Relaxed structures: Fm-3m ThP(100) on R-3m MoB2(10-11)

6 cells of ThP(100) on 5 of MoB2(10-11), with [011] along [2-31-1]; the film is strained by +2.4% and +0.4% in the plane and −0.1% along its normal. The learned potential PET-MAD placed the film on the substrate, for up to three pairs of terminations. DFT then relaxed up to 6 Å on each side of the interface, with the rest of the substrate held and the rest of the film rigid, and the same atoms of each slab alone.

The interface (100 B, 50 Mo, 24 P and 24 Th atoms), relaxed in r2SCAN+rVV10:
198
Lattice="-4.5142 -7.0224 0 10.5331 -7.0224 0 0 0 38.4" pbc="T T F"
B -1.501 -8.392 7.7
B 1.508 -8.392 7.7
B 4.518 -8.392 7.7
B 7.527 -8.392 7.7
B 0.003 -1.37 7.7
B 0.003 -8.347 8.237
B 3.013 -8.347 8.237
B 6.022 -8.347 8.237
B 9.031 -8.347 8.237
B 1.508 -1.325 8.237
B 3.008 -11.488 9.137
B 6.017 -11.488 9.137
B -1.507 -4.466 9.137
B 1.503 -4.466 9.137
B 4.512 -4.466 9.137
Mo 6.02 -13.778 9.186
Mo -1.504 -6.756 9.186
Mo 1.506 -6.756 9.186
Mo 4.515 -6.756 9.186
Mo 7.525 -6.756 9.186
Mo 1.507 -9.832 9.457
Mo 4.517 -9.832 9.457
Mo 7.526 -9.832 9.457
Mo 0.002 -2.809 9.457
Mo 3.012 -2.809 9.457
B 4.512 -12.101 9.647
B -3.012 -5.078 9.647
B -0.002 -5.078 9.647
B 3.007 -5.078 9.647
B 6.017 -5.078 9.647
B 0 -8.181 10.103
B 3.009 -8.181 10.103
B 6.019 -8.181 10.103
B 9.028 -8.181 10.103
B 1.505 -1.158 10.103
B -1.505 -8.125 10.978
B 1.505 -8.125 10.978
B 4.514 -8.125 10.978
B 7.524 -8.125 10.978
B 0 -1.102 10.978
B 4.513 -11.253 11.385
B 7.523 -11.253 11.385
B -0.001 -4.23 11.385
B 3.009 -4.23 11.385
B 6.018 -4.23 11.385
Mo -3.01 -6.426 11.674
Mo -0.001 -6.426 11.674
Mo 3.009 -6.426 11.674
Mo 6.018 -6.426 11.674
Mo 9.028 -6.426 11.674
Mo 0.001 -9.559 12.019
Mo 3.011 -9.559 12.019
Mo 6.02 -9.559 12.019
Mo -1.503 -2.537 12.019
Mo 1.506 -2.537 12.019
B 3.008 -11.769 12.307
B 6.018 -11.769 12.307
B -1.506 -4.746 12.307
B 1.504 -4.746 12.307
B 4.513 -4.746 12.307
B -1.505 -7.864 12.704
B 1.504 -7.865 12.704
B 4.514 -7.864 12.704
B 7.523 -7.864 12.704
B 0 -0.842 12.704
B -3.009 -7.8 13.568
B 0 -7.8 13.568
B 3.01 -7.8 13.568
B 6.019 -7.8 13.568
B 9.028 -7.8 13.568
B 3.009 -10.923 13.957
B 6.019 -10.923 13.957
B -1.505 -3.901 13.957
B 1.505 -3.901 13.957
B 4.514 -3.901 13.957
Mo 6.019 -13.119 14.231
Mo -1.505 -6.096 14.231
Mo 1.505 -6.096 14.231
Mo 4.514 -6.096 14.231
Mo 7.524 -6.096 14.231
Mo 1.505 -9.238 14.622
Mo 4.514 -9.238 14.622
Mo 7.524 -9.238 14.622
Mo 0 -2.216 14.622
Mo 3.009 -2.216 14.622
B 4.514 -11.434 14.896
B 7.524 -11.434 14.896
B 0 -4.412 14.896
B 3.01 -4.412 14.896
B 6.019 -4.412 14.896
B -3.01 -7.543 15.302
B 0.002 -7.527 15.3
B 3.007 -7.533 15.296
B 6.022 -7.539 15.301
B 9.029 -7.535 15.297
B -1.502 -7.469 16.179
B 1.51 -7.457 16.182
B 4.519 -7.466 16.171
B 7.528 -7.473 16.181
B -0.001 -0.454 16.181
B 1.524 -10.596 16.526
B 4.515 -10.601 16.535
B 7.518 -10.615 16.531
B 0.01 -3.579 16.541
B 3.003 -3.58 16.533
Mo 4.512 -12.808 16.848
Mo -3.017 -5.79 16.825
Mo 3.005 -5.783 16.824
Mo 6.033 -5.776 16.829
Mo 0.002 -5.781 16.864
Mo 0.008 -8.889 17.2
Mo 3.018 -8.9 17.201
Mo 6.016 -8.91 17.206
Mo 9.039 -8.91 17.207
Mo 1.503 -1.895 17.218
B -1.498 -4.1 17.427
B 4.523 -4.088 17.405
B 3.025 -11.119 17.473
B 6.009 -11.121 17.459
B 1.5 -4.098 17.498
B -1.499 -7.225 17.924
B 4.517 -7.222 17.904
B 7.533 -7.208 17.937
B -0.026 -0.242 17.924
B 1.511 -7.203 17.951
B -3.023 -7.189 18.788
B 6.034 -7.082 18.822
B 3.016 -7.162 18.871
B 0.005 -7.071 18.902
B 9.011 -7.133 18.923
B 4.516 -3.226 19.035
B 5.956 -10.298 19.135
B 3.059 -10.21 19.122
B -1.468 -3.252 19.052
B 1.456 -3.252 19.186
Mo 6.039 -12.528 19.325
Mo -1.616 -5.465 19.326
Mo 4.48 -5.43 19.263
Mo 1.584 -5.446 19.449
Mo 7.539 -5.412 19.366
B 7.532 -10.811 19.59
B 1.511 -10.832 19.681
Mo 1.457 -8.662 19.678
Mo -1.473 -8.602 19.73
Mo 4.605 -8.599 19.676
Mo 7.475 -8.638 19.681
B 3.041 -3.783 19.706
Mo 0.004 -1.637 19.739
B 4.486 -10.82 20.017
B -0.068 -3.872 20.051
P -3.131 -6.901 21.171
P 3.763 -11.563 21.871
P 0.217 -9.144 21.948
P 6.109 -8.093 21.875
Th -0.252 -6.302 21.914
P -0.898 -3.225 21.939
Th 6.664 -10.914 22.013
Th 9.008 -7.314 21.99
P 2.559 -5.723 21.964
Th 5.476 -5.129 22.101
Th 1.875 -2.932 22.117
Th 3.147 -8.612 22.162
Th 3.807 -11.554 24.895
P 6.706 -10.976 24.893
Th 0.29 -9.196 24.894
Th 6.076 -8.055 24.884
P 8.97 -7.454 24.893
P -0.343 -6.272 24.863
Th 2.55 -5.702 24.925
P 5.424 -5.119 24.931
Th -0.954 -3.342 24.891
P 1.932 -2.746 24.942
P 3.183 -8.628 24.969
Th -3.209 -6.85 24.956
P 3.811 -11.552 27.803
Th 6.697 -10.964 27.795
P 0.3 -9.211 27.803
Th 3.186 -8.624 27.795
P 6.068 -8.041 27.803
Th 8.954 -7.453 27.795
P -3.211 -6.87 27.803
Th -0.325 -6.283 27.795
P 2.557 -5.7 27.803
Th 5.443 -5.112 27.795
P -0.954 -3.359 27.803
Th 1.932 -2.772 27.795
Th 3.812 -11.56 30.561
Th 0.301 -9.219 30.561
Th 6.069 -8.049 30.561
Th -3.21 -6.878 30.561
Th 2.558 -5.708 30.561
Th -0.953 -3.367 30.561
P 6.697 -10.973 30.775
P 3.186 -8.632 30.775
P 8.954 -7.462 30.775
P -0.325 -6.291 30.775
P 5.443 -5.121 30.775
P 1.932 -2.78 30.775

The strained slab of Fm-3m ThP(100) alone (24 P and 24 Th atoms), relaxed in r2SCAN+rVV10:
48
Lattice="-4.5142 -7.0224 0 10.5331 -7.0224 0 0 0 22.4" pbc="T T F"
P 3.823 -11.545 6.777
P 0.311 -9.204 6.777
P 6.08 -8.034 6.777
P -3.199 -6.864 6.777
P 2.569 -5.693 6.777
P -0.942 -3.352 6.776
Th 6.707 -10.959 6.993
Th 3.196 -8.618 6.993
Th 8.964 -7.448 6.993
Th -0.315 -6.277 6.993
Th 5.453 -5.107 6.993
Th 1.942 -2.767 6.993
P 6.706 -10.956 9.748
P 3.195 -8.615 9.748
P 8.963 -7.445 9.748
P -0.316 -6.275 9.748
P 5.452 -5.104 9.748
P 1.941 -2.763 9.748
Th 3.822 -11.542 9.793
Th 0.311 -9.201 9.793
Th 6.079 -8.031 9.793
Th -3.2 -6.86 9.793
Th 2.568 -5.69 9.793
Th -0.943 -3.349 9.793
Th 6.707 -10.952 12.646
Th 3.196 -8.611 12.646
Th 8.964 -7.441 12.646
Th -0.315 -6.271 12.646
Th 5.453 -5.1 12.646
Th 1.942 -2.759 12.646
P 3.821 -11.54 12.655
P 0.31 -9.199 12.655
P 6.078 -8.029 12.655
P -3.201 -6.858 12.655
P 2.567 -5.688 12.655
P -0.944 -3.347 12.655
Th 3.822 -11.547 15.413
Th 0.311 -9.207 15.413
Th 6.079 -8.036 15.413
Th -3.2 -6.866 15.413
Th 2.568 -5.695 15.413
Th -0.943 -3.355 15.413
P 6.707 -10.96 15.627
P 3.196 -8.62 15.627
P 8.964 -7.449 15.627
P -0.316 -6.279 15.627
P 5.453 -5.109 15.627
P 1.942 -2.768 15.627

The interface (100 B, 50 Mo, 24 P and 24 Th atoms), relaxed in r2SCAN+rVV10:
198
Lattice="-4.5142 -7.0224 0 10.5331 -7.0224 0 0 0 35.84" pbc="T T F"
B 0.001 -8.346 6.643
B 3.011 -8.346 6.643
B 6.02 -8.346 6.643
B 9.03 -8.346 6.643
B 1.506 -1.324 6.643
B 3.009 -11.523 7.293
B 6.018 -11.523 7.293
B -1.506 -4.5 7.293
B 1.504 -4.5 7.293
B 4.513 -4.5 7.293
Mo 6.018 -13.859 7.364
Mo -1.506 -6.836 7.364
Mo 1.504 -6.836 7.364
Mo 4.513 -6.836 7.364
Mo 7.523 -6.836 7.364
Mo 1.507 -9.826 7.614
Mo 4.516 -9.826 7.614
Mo 7.526 -9.826 7.614
Mo 0.002 -2.804 7.614
Mo 3.012 -2.804 7.614
B 4.513 -12.125 7.779
B -3.011 -5.103 7.779
B -0.001 -5.103 7.779
B 3.008 -5.103 7.779
B 6.018 -5.103 7.779
B 0 -8.208 8.343
B 3.01 -8.208 8.343
B 6.019 -8.208 8.343
B 9.028 -8.208 8.343
B 1.505 -1.186 8.343
B -1.505 -8.143 9.188
B 1.505 -8.143 9.188
B 4.514 -8.143 9.188
B 7.524 -8.143 9.188
B 0 -1.121 9.188
B 4.513 -11.251 9.533
B 7.523 -11.251 9.533
B -0.001 -4.229 9.533
B 3.008 -4.229 9.533
B 6.018 -4.229 9.533
Mo -3.01 -6.428 9.846
Mo 0 -6.428 9.846
Mo 3.009 -6.428 9.846
Mo 6.019 -6.428 9.846
Mo 9.028 -6.428 9.846
Mo 0.001 -9.567 10.215
Mo 3.011 -9.567 10.215
Mo 6.02 -9.567 10.215
Mo -1.503 -2.545 10.215
Mo 1.506 -2.545 10.215
B 3.008 -11.77 10.477
B 6.018 -11.77 10.477
B -1.506 -4.747 10.477
B 1.504 -4.747 10.477
B 4.513 -4.747 10.477
B -1.505 -7.864 10.894
B 1.504 -7.864 10.894
B 4.514 -7.864 10.894
B 7.523 -7.864 10.894
B 0 -0.842 10.894
B -3.009 -7.8 11.752
B 0 -7.8 11.752
B 3.01 -7.8 11.752
B 6.019 -7.8 11.752
B 9.028 -7.8 11.752
B 3.009 -10.923 12.142
B 6.019 -10.923 12.142
B -1.505 -3.901 12.142
B 1.505 -3.901 12.142
B 4.514 -3.901 12.142
Mo 6.019 -13.119 12.415
Mo -1.505 -6.096 12.415
Mo 1.505 -6.096 12.415
Mo 4.514 -6.096 12.415
Mo 7.524 -6.096 12.415
Mo 1.505 -9.238 12.807
Mo 4.514 -9.238 12.807
Mo 7.524 -9.238 12.807
Mo 0 -2.216 12.807
Mo 3.009 -2.216 12.807
B 4.514 -11.434 13.081
B 7.524 -11.434 13.081
B 0 -4.412 13.081
B 3.01 -4.412 13.081
B 6.019 -4.412 13.081
B -3.009 -7.535 13.47
B 0 -7.535 13.47
B 3.01 -7.535 13.47
B 6.019 -7.535 13.47
B 9.028 -7.535 13.47
B 1.503 -7.474 14.337
B 4.511 -7.474 14.338
B 7.525 -7.464 14.325
B 0.008 -0.456 14.339
B -1.507 -7.461 14.354
B 1.498 -10.605 14.728
B 4.511 -10.603 14.732
B 7.526 -10.607 14.729
B 0.006 -3.581 14.744
B 3.005 -3.582 14.731
Mo 4.514 -12.802 14.997
Mo -3.003 -5.785 15.029
Mo 0.004 -5.779 15.036
Mo 3 -5.779 15.012
Mo 6.014 -5.781 15.002
Mo -0.014 -8.912 15.381
Mo 3.007 -8.921 15.394
Mo 6.017 -8.914 15.362
Mo 9.027 -8.925 15.368
Mo 1.521 -1.888 15.408
B 6.02 -11.107 15.641
B 4.503 -4.105 15.643
B 3.002 -11.126 15.668
B -1.509 -4.102 15.665
B 1.518 -4.096 15.69
B 1.498 -7.215 16.046
B 7.522 -7.175 16.024
B -1.519 -7.199 16.109
B 4.508 -7.248 16.058
B 0.01 -0.231 16.052
B -0.01 -7.114 16.942
B 6.015 -7.142 16.917
B 9.032 -7.133 16.906
B -3.013 -7.172 17.015
B 3.01 -7.19 16.952
B 6.03 -10.277 17.349
B 4.492 -3.286 17.285
B -1.535 -3.244 17.305
B 3.002 -10.264 17.351
B 1.563 -3.254 17.408
Mo 6.012 -12.513 17.492
Mo 4.532 -5.515 17.523
Mo 1.553 -5.486 17.602
Mo 7.523 -5.467 17.655
Mo 1.461 -8.609 17.825
Mo 7.521 -8.565 17.768
Mo -1.53 -5.462 17.751
B -0.019 -3.771 17.926
Mo -0.026 -1.569 17.945
B 1.466 -10.814 18
B 4.505 -10.826 18.015
Mo -1.461 -8.585 17.973
Mo 4.538 -8.585 18.023
B 7.529 -10.765 18.146
B 3.09 -3.825 18.245
B 6.084 -6.986 18.632
B 0.036 -6.883 18.644
B 9.066 -6.906 18.606
B 2.989 -7.057 18.681
B -3.132 -6.912 18.763
P 1.542 -6.715 20.041
P 3.734 -3.022 20.28
Th 5.725 -11.92 20.397
P -1.927 -4.282 20.441
Th 0.94 -3.695 20.41
P 0.351 -0.838 20.419
Th 2.371 -9.691 20.477
Th 4.521 -6.014 20.541
P 5.101 -8.966 20.605
Th 7.96 -8.29 20.595
P 7.373 -5.439 20.589
Th -1.378 -7.157 20.741
P 5.702 -11.92 23.379
P 2.154 -9.572 23.38
P 7.946 -8.44 23.447
Th 1.555 -6.651 23.36
P 4.432 -6.038 23.427
Th -1.954 -4.323 23.419
P 0.922 -3.735 23.353
Th 3.787 -3.134 23.418
Th 0.3 -0.809 23.415
Th 5.055 -8.987 23.451
P -1.322 -7.251 23.527
Th 7.336 -5.473 23.464
Th 5.691 -11.926 26.314
Th 2.18 -9.585 26.314
P 5.062 -9.002 26.322
Th 7.948 -8.414 26.314
Th -1.331 -7.244 26.314
P 1.551 -6.661 26.322
Th 4.437 -6.074 26.314
P 7.32 -5.491 26.322
P -1.96 -4.32 26.322
Th 0.926 -3.733 26.314
P 3.809 -3.15 26.322
P 0.298 -0.809 26.322
Th 5.063 -9.01 29.08
Th 1.552 -6.669 29.08
Th 7.32 -5.499 29.08
Th -1.959 -4.328 29.08
Th 3.809 -3.158 29.08
Th 0.298 -0.817 29.08
P 5.691 -11.934 29.295
P 2.18 -9.593 29.295
P 7.948 -8.423 29.295
P -1.331 -7.252 29.295
P 4.437 -6.082 29.295
P 0.926 -3.741 29.295

The interface (100 B, 50 Mo, 24 P and 24 Th atoms), relaxed in r2SCAN+rVV10:
198
Lattice="-4.5142 -7.0224 0 10.5331 -7.0224 0 0 0 35.84" pbc="T T F"
B 4.513 -11.83 6.6
B -3.011 -4.807 6.6
B -0.001 -4.807 6.6
B 3.008 -4.807 6.6
B 6.018 -4.807 6.6
Mo -3.01 -7.036 6.715
Mo -0.001 -7.036 6.715
Mo 3.009 -7.036 6.715
Mo 6.018 -7.036 6.715
Mo 9.028 -7.036 6.715
B 6.017 -12.438 7.045
Mo 3.01 -10.237 7.021
Mo 6.02 -10.237 7.021
B -1.506 -5.416 7.045
B 1.503 -5.416 7.045
B 4.513 -5.416 7.045
B 7.522 -5.416 7.045
Mo -1.504 -3.215 7.021
Mo 1.506 -3.215 7.021
Mo 4.515 -3.215 7.021
B -1.503 -8.565 7.393
B 1.506 -8.565 7.393
B 4.516 -8.565 7.393
B 7.525 -8.565 7.393
B 0.001 -1.542 7.393
B 0.001 -8.462 8.4
B 3.01 -8.462 8.4
B 6.019 -8.462 8.4
B 9.029 -8.462 8.4
B 1.505 -1.44 8.4
B 3.008 -11.552 8.883
B 6.018 -11.552 8.883
B -1.506 -4.529 8.883
B 1.504 -4.529 8.883
B 4.513 -4.529 8.883
Mo 6.019 -13.779 9.12
Mo -1.505 -6.757 9.12
Mo 1.504 -6.757 9.12
Mo 4.514 -6.757 9.12
Mo 7.523 -6.757 9.12
Mo 1.505 -9.896 9.498
Mo 4.515 -9.896 9.498
Mo 7.524 -9.896 9.498
Mo 0.001 -2.873 9.498
Mo 3.01 -2.873 9.498
B 4.513 -12.098 9.784
B -3.01 -5.075 9.784
B -0.001 -5.075 9.784
B 3.009 -5.075 9.784
B 6.018 -5.075 9.784
B 0 -8.192 10.141
B 3.009 -8.192 10.141
B 6.019 -8.192 10.141
B 9.028 -8.192 10.141
B 1.504 -1.169 10.141
B -1.505 -8.127 11.02
B 1.504 -8.127 11.02
B 4.514 -8.127 11.02
B 7.523 -8.127 11.02
B 0 -1.105 11.02
B 4.514 -11.245 11.422
B 7.524 -11.245 11.422
B 0 -4.223 11.422
B 3.009 -4.223 11.422
B 6.019 -4.223 11.422
Mo -3.01 -6.419 11.696
Mo 0 -6.419 11.696
Mo 3.009 -6.419 11.696
Mo 6.019 -6.419 11.696
Mo 9.028 -6.419 11.696
Mo 0 -9.561 12.088
Mo 3.009 -9.561 12.088
Mo 6.019 -9.561 12.088
Mo -1.505 -2.538 12.088
Mo 1.505 -2.538 12.088
B 3.01 -11.757 12.361
B 6.019 -11.757 12.361
B -1.505 -4.734 12.361
B 1.505 -4.734 12.361
B 4.514 -4.734 12.361
B -1.505 -7.857 12.751
B 1.505 -7.857 12.751
B 4.514 -7.857 12.751
B 7.524 -7.857 12.751
B 0 -0.835 12.751
B -3.006 -7.789 13.618
B 0.004 -7.791 13.628
B 3.007 -7.797 13.621
B 6.02 -7.795 13.619
B 9.028 -7.796 13.621
B 3.009 -10.923 14.011
B 6.024 -10.924 14.016
B -1.506 -3.9 14.019
B 1.51 -3.9 14.015
B 4.509 -3.903 14.013
Mo 6.018 -13.124 14.297
Mo -1.499 -6.095 14.297
Mo 1.497 -6.096 14.3
Mo 4.511 -6.101 14.283
Mo 7.523 -6.098 14.286
Mo 1.5 -9.238 14.68
Mo 4.517 -9.245 14.658
Mo 7.519 -9.242 14.669
Mo -0.003 -2.219 14.658
Mo 3.021 -2.214 14.655
B 4.516 -11.44 14.927
B 7.526 -11.44 14.939
B 0.002 -4.406 14.925
B 3.008 -4.427 14.942
B 6.016 -4.408 14.914
B 2.996 -7.556 15.339
B 6.017 -7.554 15.338
B 9.015 -7.551 15.342
B -2.998 -7.527 15.331
B 0.005 -7.544 15.363
B -1.484 -7.455 16.247
B 4.5 -7.488 16.201
B 7.518 -7.452 16.244
B -0.007 -0.457 16.197
B 1.507 -7.469 16.268
B 4.525 -10.602 16.625
B 0.006 -3.577 16.643
B 1.505 -10.625 16.656
B 7.535 -10.608 16.671
B 3.017 -3.587 16.653
Mo 3.01 -5.808 16.834
Mo 5.978 -5.813 16.825
Mo 4.527 -12.834 16.885
Mo -3.01 -5.837 16.887
Mo 0.005 -5.796 16.913
Mo 3.024 -8.978 17.15
Mo 1.518 -1.937 17.071
Mo 0.015 -8.918 17.187
Mo 6.008 -8.926 17.166
Mo 9.025 -8.913 17.169
B 3.019 -11.145 17.383
B 6.033 -11.121 17.366
B -1.499 -4.102 17.398
B 1.522 -4.105 17.427
B 4.511 -4.111 17.424
B 4.485 -7.273 17.95
B -0.007 -0.293 17.963
B -1.485 -7.325 18.068
B 1.547 -7.32 18.088
B 7.51 -7.213 18.054
B -3.033 -7.515 18.634
B 5.952 -7.048 18.644
B 3.094 -7.555 18.845
B 9.055 -7.176 18.831
B 0.03 -7.003 18.849
Th 4.753 -11.155 19.821
Th 0.089 -2.922 19.822
Th 3.79 -5.325 20.057
Th 1.26 -8.96 20.379
P 0.635 -5.966 20.515
P 7.659 -10.665 20.622
P 4.024 -8.26 20.618
Th -2.181 -6.406 20.61
Th 7.08 -7.853 20.663
P 9.82 -6.999 20.659
P 6.524 -4.732 20.681
P 2.9 -2.544 20.696
P 3.506 -5.383 23.345
P -0.027 -3.033 23.34
P 4.758 -11.212 23.38
P 1.221 -8.879 23.401
Th 7.63 -10.637 23.487
Th 4.087 -8.291 23.478
P 6.984 -7.702 23.517
Th 9.883 -7.118 23.494
P -2.274 -6.553 23.483
Th 0.627 -5.953 23.461
Th 6.399 -4.771 23.494
Th 2.845 -2.492 23.472
Th 4.749 -11.215 26.372
P 7.631 -10.632 26.381
Th 1.238 -8.874 26.372
P 4.12 -8.291 26.381
Th 7.006 -7.704 26.372
P 9.889 -7.121 26.381
Th -2.273 -6.533 26.372
P 0.609 -5.95 26.381
Th 3.495 -5.363 26.372
P 6.377 -4.78 26.381
Th -0.016 -3.022 26.372
P 2.866 -2.439 26.381
Th 7.632 -10.64 29.139
Th 4.121 -8.299 29.139
Th 9.889 -7.128 29.139
Th 0.61 -5.958 29.139
Th 6.378 -4.788 29.139
Th 2.867 -2.447 29.139
P 4.749 -11.223 29.353
P 1.238 -8.882 29.353
P 7.006 -7.712 29.353
P -2.273 -6.542 29.353
P 3.495 -5.371 29.353
P -0.016 -3.03 29.353
